Relaxed crystal structures

ScSeBr (Pmmn), relaxed in r2SCAN+D4:
{"group": "Pmmn", "origin": 2, "cell": {"a": 3.826, "b": 5.362, "c": 7.918}, "sites": [["Sc", "2a", 0.25, 0.25, 0.1329], ["Se", "2b", 0.25, 0.75, 0.1069], ["Br", "2b", 0.25, 0.75, 0.6342]]}

TiNBr (Pmmn), relaxed in r2SCAN+D4:
{"group": "Pmmn", "origin": 2, "cell": {"a": 3.356, "b": 3.912, "c": 8.435}, "sites": [["Ti", "2a", 0.25, 0.25, 0.0891], ["N", "2b", 0.25, 0.75, 0.0399], ["Br", "2b", 0.25, 0.75, 0.6756]]}

ZrNI (Pmmn), relaxed in r2SCAN+D4:
{"group": "Pmmn", "origin": 2, "cell": {"a": 3.749, "b": 4.103, "c": 9.608}, "sites": [["Zr", "2a", 0.25, 0.25, 0.0889], ["N", "2b", 0.25, 0.75, 0.024], ["I", "2b", 0.25, 0.75, 0.6713]]}

HfNBr (Pmmn), relaxed in r2SCAN+D4:
{"group": "Pmmn", "origin": 2, "cell": {"a": 3.562, "b": 4.102, "c": 8.781}, "sites": [["Hf", "2a", 0.25, 0.25, 0.0981], ["N", "2b", 0.25, 0.75, 0.0345], ["Br", "2b", 0.25, 0.75, 0.6657]]}

ThPI (Pmmn), relaxed in r2SCAN+D4:
{"group": "Pmmn", "origin": 2, "cell": {"a": 4.447, "b": 5.502, "c": 9.437}, "sites": [["Th", "2a", 0.25, 0.25, 0.1252], ["P", "2b", 0.25, 0.75, 0.0598], ["I", "2b", 0.25, 0.75, 0.6286]]}

TaCCl (Pmmn), relaxed in r2SCAN+D4:
{"group": "Pmmn", "origin": 2, "cell": {"a": 3.397, "b": 4.193, "c": 7.85}, "sites": [["Ta", "2a", 0.25, 0.25, 0.0955], ["C", "2b", 0.25, 0.75, 0.0583], ["Cl", "2b", 0.25, 0.75, 0.6607]]}

ScSI (Pmmn), relaxed in r2SCAN+D4:
{"group": "Pmmn", "origin": 2, "cell": {"a": 3.907, "b": 5.068, "c": 9.079}, "sites": [["Sc", "2a", 0.25, 0.25, 0.1112], ["S", "2b", 0.25, 0.75, 0.0744], ["I", "2b", 0.25, 0.75, 0.6557]]}

GeIBr (Pmmn), relaxed in r2SCAN+D4:
{"group": "Pmmn", "origin": 2, "cell": {"a": 4.118, "b": 5.608, "c": 8.877}, "sites": [["Ge", "2a", 0.25, 0.25, 0.1483], ["Br", "2b", 0.25, 0.75, 0.1172], ["I", "2b", 0.25, 0.75, 0.6331]]}

SbSBr (Pmmn), relaxed in r2SCAN+D4:
{"group": "Pmmn", "origin": 2, "cell": {"a": 3.99, "b": 5.46, "c": 7.964}, "sites": [["Sb", "2a", 0.25, 0.25, 0.13], ["S", "2b", 0.25, 0.75, 0.104], ["Br", "2b", 0.25, 0.75, 0.6167]]}

GeIBr (Pmmn), relaxed in r2SCAN+D4:
{"group": "Pmmn", "origin": 2, "cell": {"a": 4.047, "b": 5.982, "c": 8.178}, "sites": [["Ge", "2a", 0.25, 0.25, 0.1628], ["I", "2b", 0.25, 0.75, 0.1362], ["Br", "2b", 0.25, 0.75, 0.6255]]}
